Relaxed structures from a DFT study of a free-standing (001) film of 8 cation layers cut from anatase (I41/amd) TiO2; bare

They can include metastable forms, forms that only their symmetry keeps from distorting, and reference structures, such as a clean host or a free molecule. Many lattices were held, and may come from another functional. Learned potentials proposed many of the starting structures, and made any amorphous part.

A film (16 O and 8 Ti atoms), relaxed in r2SCAN+rVV10:
24
Lattice="3.7747 0 0 0 3.7747 0 0 0 31.7" pbc="T T F"
O 0.005 2.071 7.021
Ti 0.005 3.721 7.576
O 1.893 0.174 7.939
O 0.005 3.676 9.499
Ti 1.893 0.026 9.894
O 1.891 1.879 10.307
O 1.893 3.774 11.883
Ti 1.891 1.886 12.286
O 0.004 1.886 12.683
O 1.892 1.889 14.268
Ti 0.004 1.889 14.664
O 0.004 0.002 15.057
O 0.004 1.889 16.642
Ti 0.005 0.002 17.036
O 1.892 0.003 17.432
O 0.005 0.002 19.017
Ti 1.891 0.003 19.414
O 1.893 1.89 19.817
O 1.892 3.77 21.392
Ti 1.895 1.917 21.806
O 0.006 1.792 22.2
O 1.894 2.067 23.76
Ti 0.006 1.839 24.123
O 0.007 0.188 24.679
